Relaxed surfaces of Se14ZnMg13 (P3m1)

Miller indices refer to the conventional cell with roughly a = 3.9 Å, c = 44.4 Å. A slab's termination, or an adsorbate's site, needn't be the most stable one. Unless it was free, the lattice is the bulk crystal's, which may come from another functional.

A (10-19) slab (52 Mg, 56 Se and 4 Zn atoms), relaxed in r2SCAN+rVV10 with the first 56 atoms held:
112
Lattice="3.8685 0 0 1.9342 53.6117 0 0 0 23.9034" pbc="T T F"
Zn 3.868 51.548 9.93
Mg 3.868 47.858 10.121
Se 1.934 49.863 10.134
Mg 3.868 44.004 10.201
Se 1.934 45.977 10.192
Se 1.934 38.262 10.347
Mg 3.868 40.147 10.278
Se 1.934 42.119 10.269
Mg 3.868 32.432 10.433
Se 1.934 34.405 10.425
Mg 3.868 36.29 10.356
Mg 3.868 28.575 10.511
Se 1.934 30.547 10.502
Mg 3.868 24.718 10.589
Se 1.934 26.69 10.579
Mg 3.868 17.003 10.744
Se 1.934 18.975 10.735
Mg 3.868 20.86 10.666
Se 1.934 22.833 10.657
Mg 3.868 13.146 10.821
Se 1.934 15.118 10.812
Mg 3.868 9.289 10.899
Se 1.934 11.261 10.89
Mg 3.868 1.556 11.041
Se 1.934 3.548 11.045
Mg 3.868 5.431 10.976
Se 1.934 7.404 10.967
Se 3.868 53.42 11.203
Zn 1.934 49.664 12.7
Mg 1.934 45.974 12.891
Se 3.868 47.979 12.905
Mg 1.934 38.263 13.049
Se 3.868 40.235 13.04
Mg 1.934 42.12 12.971
Se 3.868 44.093 12.962
Mg 1.934 34.405 13.126
Se 3.868 36.378 13.117
Mg 1.934 30.548 13.204
Se 3.868 32.52 13.195
Se 3.868 24.806 13.35
Mg 1.934 26.691 13.281
Se 3.868 28.663 13.272
Mg 1.934 18.976 13.436
Se 3.868 20.949 13.427
Mg 1.934 22.833 13.359
Mg 1.934 15.119 13.514
Se 3.868 17.091 13.505
Mg 1.934 11.262 13.591
Se 3.868 13.234 13.582
Mg 1.934 3.547 13.746
Se 3.868 5.52 13.737
Mg 1.934 7.405 13.669
Se 3.868 9.377 13.66
Se 3.868 1.663 13.816
Mg 3.868 53.284 13.812
Se 1.934 51.536 13.973
Se 3.868 47.81 7.324
Se 3.868 43.953 7.403
Se 3.868 51.727 7.363
Se 3.868 40.105 7.49
Se 3.868 32.402 7.649
Se 3.868 36.255 7.57
Mg 1.934 45.783 7.605
Mg 1.934 49.581 7.563
Se 3.868 28.547 7.726
Mg 1.934 38.133 7.742
Mg 1.934 41.967 7.669
Zn 1.934 53.251 7.696
Se 3.868 24.693 7.804
Mg 1.934 34.289 7.818
Se 3.868 20.839 7.88
Mg 1.934 30.44 7.895
Se 3.868 13.139 8.031
Se 3.868 16.987 7.956
Mg 1.934 26.588 7.972
Se 3.868 1.867 8.135
Se 3.868 9.301 8.102
Mg 1.934 18.888 8.128
Mg 1.934 22.737 8.05
Se 3.868 5.486 8.177
Mg 1.934 15.043 8.207
Mg 1.934 11.209 8.287
Mg 1.934 3.624 8.428
Mg 1.934 7.397 8.372
Mg 3.868 44.073 15.582
Se 1.934 46.052 15.629
Mg 3.868 36.383 15.73
Mg 3.868 40.235 15.655
Mg 3.868 32.528 15.806
Se 1.934 42.192 15.78
Mg 3.868 28.671 15.883
Se 1.934 34.492 15.937
Se 1.934 38.344 15.858
Zn 3.868 47.692 15.92
Mg 3.868 20.952 16.039
Mg 3.868 24.812 15.961
Se 1.934 30.637 16.015
Mg 3.868 17.09 16.117
Se 1.934 26.78 16.093
Mg 3.868 13.224 16.196
Se 1.934 19.065 16.247
Se 1.934 22.923 16.17
Mg 3.868 9.352 16.276
Se 1.934 15.207 16.324
Mg 3.868 1.568 16.437
Mg 3.868 5.469 16.357
Se 1.934 11.348 16.399
Se 1.934 7.488 16.474
Mg 1.934 51.223 16.526
Se 1.934 3.623 16.55
Se 3.868 53.36 16.632
Se 3.868 49.595 17.181

A (11-20) slab (78 Mg, 84 Se and 6 Zn atoms), relaxed in r2SCAN+rVV10 with the first 56 atoms held:
168
Lattice="6.7004 0 0 0 44.3292 0 0 0 23.9912" pbc="T T F"
Se 0 0.024 11.028
Zn 4.467 1.303 11.028
Se 4.467 3.566 11.028
Mg 2.233 4.92 11.028
Se 0 6.569 11.028
Mg 4.467 8.088 11.028
Se 2.233 9.714 11.028
Mg 0 11.234 11.028
Se 4.467 12.86 11.028
Mg 2.233 14.38 11.028
Se 0 16.005 11.028
Mg 4.467 17.525 11.028
Se 2.233 19.151 11.028
Mg 0 20.671 11.028
Se 4.467 22.297 11.028
Mg 2.233 23.817 11.028
Se 0 25.443 11.028
Mg 4.467 26.963 11.028
Se 2.233 28.589 11.028
Mg 0 30.109 11.028
Se 4.467 31.734 11.028
Mg 2.233 33.254 11.028
Se 0 34.88 11.028
Mg 4.467 36.4 11.028
Se 2.233 38.026 11.028
Mg 0 39.546 11.028
Se 4.467 41.173 11.028
Mg 2.233 42.688 11.028
Se 3.35 0.024 12.963
Zn 1.117 1.303 12.963
Se 1.117 3.566 12.963
Mg 5.584 4.92 12.963
Se 3.35 6.569 12.963
Mg 1.117 8.088 12.963
Se 5.584 9.714 12.963
Mg 3.35 11.234 12.963
Se 1.117 12.86 12.963
Mg 5.584 14.38 12.963
Se 3.35 16.005 12.963
Mg 1.117 17.525 12.963
Se 5.584 19.151 12.963
Mg 3.35 20.671 12.963
Se 1.117 22.297 12.963
Mg 5.584 23.817 12.963
Se 3.35 25.443 12.963
Mg 1.117 26.963 12.963
Se 5.584 28.589 12.963
Mg 3.35 30.109 12.963
Se 1.117 31.734 12.963
Mg 5.584 33.254 12.963
Se 3.35 34.88 12.963
Mg 1.117 36.4 12.963
Se 5.584 38.026 12.963
Mg 3.35 39.546 12.963
Se 1.117 41.173 12.963
Mg 5.584 42.688 12.963
Se 4.218 3.576 6.597
Se 6.568 6.498 7.073
Se 2.16 9.64 7.098
Se 4.424 12.802 7.091
Se 6.671 15.961 7.089
Se 2.211 19.113 7.089
Se 4.449 22.263 7.089
Se 6.685 25.411 7.089
Se 2.22 28.559 7.089
Se 4.456 31.708 7.089
Se 6.695 34.855 7.089
Se 2.243 38.001 7.09
Se 4.524 41.13 7.094
Se 0.085 44.255 7.123
Zn 4.928 1.55 7.348
Mg 2.002 4.842 7.385
Mg 4.407 8.057 7.413
Mg 0.001 11.198 7.411
Mg 2.255 14.35 7.405
Mg 4.497 17.5 7.405
Mg 0.034 20.647 7.405
Mg 2.269 23.795 7.404
Mg 4.505 26.942 7.404
Mg 0.04 30.089 7.404
Mg 2.277 33.237 7.404
Mg 4.52 36.388 7.405
Mg 0.084 39.545 7.41
Mg 2.452 42.71 7.438
Mg 5.396 4.792 8.758
Zn 1.119 1.173 8.917
Mg 1.036 8.018 8.914
Mg 3.301 11.2 8.91
Mg 5.55 14.358 8.904
Mg 1.092 17.511 8.905
Mg 3.33 20.662 8.906
Mg 5.567 23.811 8.906
Mg 1.102 26.959 8.906
Mg 3.338 30.107 8.907
Mg 5.575 33.254 8.907
Mg 1.114 36.4 8.905
Mg 3.36 39.54 8.908
Mg 5.596 42.684 8.921
Se 3.444 0.141 9.021
Se 3.265 6.475 9.032
Se 5.532 9.676 9.079
Se 1.082 12.834 9.081
Se 3.324 15.983 9.082
Se 5.561 19.132 9.084
Se 1.096 22.28 9.084
Se 3.331 25.427 9.084
Se 5.566 28.574 9.084
Se 1.102 31.722 9.084
Se 3.341 34.87 9.083
Se 5.59 38.02 9.085
Se 1.159 41.189 9.076
Se 0.927 3.444 9.151
Se 4.277 3.444 14.84
Se 2.182 9.676 14.912
Se 4.432 12.834 14.91
Se 6.674 15.983 14.909
Se 2.211 19.132 14.908
Se 4.447 22.28 14.907
Se 6.682 25.427 14.907
Se 2.216 28.574 14.907
Se 4.452 31.722 14.907
Se 6.691 34.87 14.908
Se 2.24 38.02 14.907
Se 4.509 41.189 14.915
Se 0.093 0.141 14.97
Se 6.616 6.475 14.959
Zn 4.469 1.173 15.074
Mg 4.386 8.018 15.077
Mg 6.651 11.2 15.081
Mg 2.2 14.358 15.087
Mg 4.442 17.511 15.086
Mg 6.681 20.662 15.085
Mg 2.216 23.811 15.085
Mg 4.452 26.959 15.085
Mg 6.688 30.107 15.085
Mg 2.225 33.254 15.085
Mg 4.464 36.4 15.086
Mg 0.01 39.54 15.084
Mg 2.246 42.684 15.07
Mg 2.046 4.792 15.234
Zn 1.578 1.55 16.644
Mg 5.352 4.842 16.606
Mg 1.056 8.057 16.578
Mg 3.351 11.198 16.581
Mg 5.605 14.35 16.586
Mg 1.146 17.5 16.587
Mg 3.384 20.647 16.587
Mg 5.62 23.795 16.587
Mg 1.154 26.942 16.587
Mg 3.39 30.089 16.587
Mg 5.627 33.237 16.587
Mg 1.169 36.388 16.587
Mg 3.434 39.545 16.581
Mg 5.802 42.71 16.553
Se 3.218 6.498 16.919
Se 5.511 9.64 16.893
Se 1.074 12.802 16.9
Se 3.321 15.961 16.902
Se 5.562 19.113 16.902
Se 1.098 22.263 16.903
Se 3.334 25.411 16.903
Se 5.57 28.559 16.902
Se 1.106 31.708 16.902
Se 3.345 34.855 16.902
Se 5.593 38.001 16.901
Se 1.174 41.13 16.898
Se 3.435 44.255 16.868
Se 0.868 3.576 17.394

A (10-19) slab (52 Mg, 56 Se and 4 Zn atoms), relaxed in r2SCAN+rVV10 with the first 39 atoms held:
112
Lattice="3.8685 0 0 1.9342 53.6117 0 0 0 25.2097" pbc="T T F"
Se 1.934 3.902 10.544
Se 1.934 0.045 10.621
Mg 3.868 1.93 10.553
Mg 1.934 51.684 10.63
Mg 1.934 47.827 10.708
Se 3.868 49.799 10.699
Mg 1.934 43.969 10.785
Se 3.868 45.942 10.776
Mg 1.934 40.094 10.851
Se 3.868 42.086 10.855
Se 3.868 38.346 11.012
Zn 1.934 34.591 12.509
Mg 1.934 30.9 12.7
Se 3.868 32.905 12.714
Se 3.868 25.161 12.849
Mg 1.934 27.046 12.78
Se 3.868 29.019 12.772
Mg 1.934 19.332 12.935
Se 3.868 21.304 12.926
Mg 1.934 23.189 12.858
Mg 1.934 15.474 13.013
Se 3.868 17.447 13.004
Mg 1.934 11.617 13.09
Se 3.868 13.59 13.081
Mg 1.934 3.903 13.245
Se 3.868 5.875 13.236
Mg 1.934 7.76 13.168
Se 3.868 9.732 13.159
Mg 1.934 0.045 13.323
Se 3.868 2.018 13.314
Mg 3.868 49.8 13.4
Se 1.934 51.772 13.391
Se 1.934 44.058 13.547
Mg 3.868 45.943 13.478
Se 1.934 47.915 13.469
Mg 3.868 38.21 13.621
Se 1.934 40.202 13.625
Mg 3.868 42.085 13.555
Se 1.934 36.462 13.782
Se 3.868 36.79 6.925
Se 3.868 32.698 7.014
Se 3.868 28.831 7.132
Se 3.868 25.004 7.275
Mg 1.934 31.022 7.302
Se 3.868 17.319 7.448
Se 3.868 21.166 7.368
Mg 1.934 27.019 7.431
Se 3.868 13.467 7.525
Mg 1.934 23.116 7.545
Se 3.868 9.613 7.601
Mg 1.934 19.242 7.631
Se 3.868 5.759 7.671
Mg 1.934 15.378 7.71
Mg 1.934 35.442 7.689
Se 3.868 1.901 7.768
Mg 1.934 11.517 7.788
Mg 1.934 3.788 7.934
Mg 1.934 7.655 7.862
Se 1.934 47.818 7.932
Se 1.934 51.663 7.852
Se 1.934 43.983 8.006
Mg 3.868 53.55 8.01
Se 1.934 40.167 8.09
Mg 3.868 49.695 8.085
Mg 3.868 45.839 8.158
Mg 3.868 42.006 8.25
Zn 3.868 38.493 8.561
Mg 3.868 32.894 9.536
Mg 3.868 28.984 9.742
Mg 3.868 25.098 9.956
Mg 3.868 21.228 10.087
Se 1.934 27.002 10.118
Se 1.934 30.795 10.065
Se 1.934 34.531 10.124
Mg 3.868 17.366 10.185
Se 1.934 23.16 10.186
Mg 3.868 9.652 10.347
Mg 3.868 13.509 10.269
Se 1.934 15.456 10.329
Se 1.934 19.309 10.256
Mg 3.868 5.795 10.416
Se 1.934 11.602 10.405
Se 1.934 7.748 10.481
Zn 3.868 32.471 15.024
Mg 3.868 28.639 15.303
Mg 3.868 24.957 15.422
Mg 3.868 21.199 15.518
Mg 3.868 17.399 15.604
Mg 3.868 13.575 15.685
Se 1.934 23.197 15.713
Se 1.934 27.014 15.7
Mg 3.868 5.903 15.838
Mg 3.868 9.74 15.763
Se 1.934 15.538 15.839
Se 1.934 19.373 15.77
Se 1.934 30.869 15.764
Mg 3.868 2.064 15.921
Se 1.934 11.694 15.914
Se 1.934 7.847 15.991
Mg 1.934 51.84 15.994
Se 1.934 0.152 16.144
Se 1.934 3.996 16.067
Mg 1.934 44.241 16.131
Mg 1.934 48.022 16.066
Mg 1.934 36.956 16.212
Mg 1.934 40.537 16.17
Se 3.868 49.925 16.227
Se 3.868 46.098 16.317
Se 3.868 42.292 16.442
Se 3.868 38.471 16.729
Se 3.868 34.201 16.904
Zn 1.934 32.875 17.078

A (1 0 -1 10) slab (52 Mg, 56 Se and 4 Zn atoms), relaxed in r2SCAN+rVV10 with the first 41 atoms held:
112
Lattice="3.8685 0 0 0 55.565 0 0 0 25.0177" pbc="T T F"
Mg 0 1.232 11.123
Se 1.934 3.221 11.226
Se 1.934 55.043 11.198
Mg 0 5.105 11.251
Se 1.934 7.076 11.341
Mg 0 8.962 11.366
Se 1.934 10.933 11.455
Mg 0 12.818 11.481
Se 1.934 14.789 11.57
Mg 0 16.675 11.596
Se 1.934 18.645 11.685
Mg 0 20.531 11.711
Se 1.934 22.501 11.8
Mg 0 24.387 11.825
Se 1.934 26.358 11.915
Mg 0 28.244 11.94
Se 1.934 30.214 12.03
Mg 0 32.1 12.055
Se 1.934 34.071 12.145
Mg 0 35.957 12.17
Se 1.934 37.927 12.259
Mg 0 39.813 12.285
Se 1.934 41.783 12.374
Mg 0 43.669 12.4
Se 1.934 45.64 12.49
Mg 0 47.522 12.512
Zn 0 51.218 12.506
Se 1.934 49.524 12.626
Mg 1.934 54.777 13.796
Se 0 1.201 13.899
Mg 1.934 3.086 13.924
Se 0 53.023 13.87
Se 0 5.057 14.013
Mg 1.934 6.942 14.039
Se 0 8.913 14.128
Mg 1.934 10.799 14.154
Se 0 12.769 14.243
Mg 1.934 14.655 14.268
Se 0 16.625 14.358
Mg 1.934 18.511 14.383
Se 0 20.481 14.473
Se 1.934 53.65 7.277
Zn 0 55.024 7.621
Se 0 1.678 8.312
Se 0 5.33 8.469
Mg 1.934 3.387 8.595
Se 0 9.132 8.582
Mg 1.934 7.162 8.735
Se 0 12.962 8.701
Mg 1.934 10.981 8.846
Se 0 16.804 8.819
Se 0 20.648 8.929
Mg 1.934 14.821 8.958
Se 0 24.505 9.041
Mg 1.934 18.675 9.068
Mg 1.934 22.524 9.195
Se 0 28.362 9.159
Mg 1.934 26.372 9.305
Se 0 32.221 9.277
Mg 1.934 30.226 9.417
Se 0 36.081 9.399
Mg 1.934 34.088 9.529
Se 0 39.94 9.53
Mg 1.934 37.963 9.637
Se 0 43.784 9.642
Zn 1.934 53.283 9.638
Mg 1.934 41.861 9.732
Se 0 47.633 9.765
Mg 1.934 45.754 9.854
Mg 1.934 49.648 9.981
Se 0 51.49 10.022
Se 0 24.332 14.541
Mg 1.934 22.349 14.618
Mg 1.934 26.201 14.71
Se 0 28.186 14.652
Mg 1.934 30.052 14.812
Se 0 32.038 14.766
Mg 1.934 33.904 14.912
Se 0 35.899 14.879
Mg 1.934 37.77 15.008
Se 0 39.789 15.021
Mg 1.934 41.698 15.103
Mg 1.934 45.853 15.064
Zn 1.934 49.419 15.219
Se 0 43.731 15.291
Se 0 47.567 15.275
Mg 0 52.698 16.396
Mg 0 1.072 16.496
Mg 0 4.91 16.614
Mg 0 8.755 16.731
Se 1.934 54.744 16.653
Se 1.934 3.047 16.757
Mg 0 12.602 16.845
Se 1.934 6.898 16.863
Se 1.934 50.93 16.938
Se 1.934 10.748 16.975
Mg 0 16.446 16.958
Se 1.934 14.599 17.09
Mg 0 20.282 17.074
Se 1.934 18.45 17.212
Mg 0 24.158 17.16
Mg 0 28.009 17.263
Se 1.934 22.311 17.353
Se 1.934 26.158 17.449
Mg 0 31.843 17.371
Mg 0 35.651 17.475
Se 1.934 29.998 17.559
Mg 0 39.408 17.593
Se 1.934 33.827 17.668
Mg 0 43.018 17.726
Se 1.934 37.633 17.782
Se 1.934 41.401 18.017
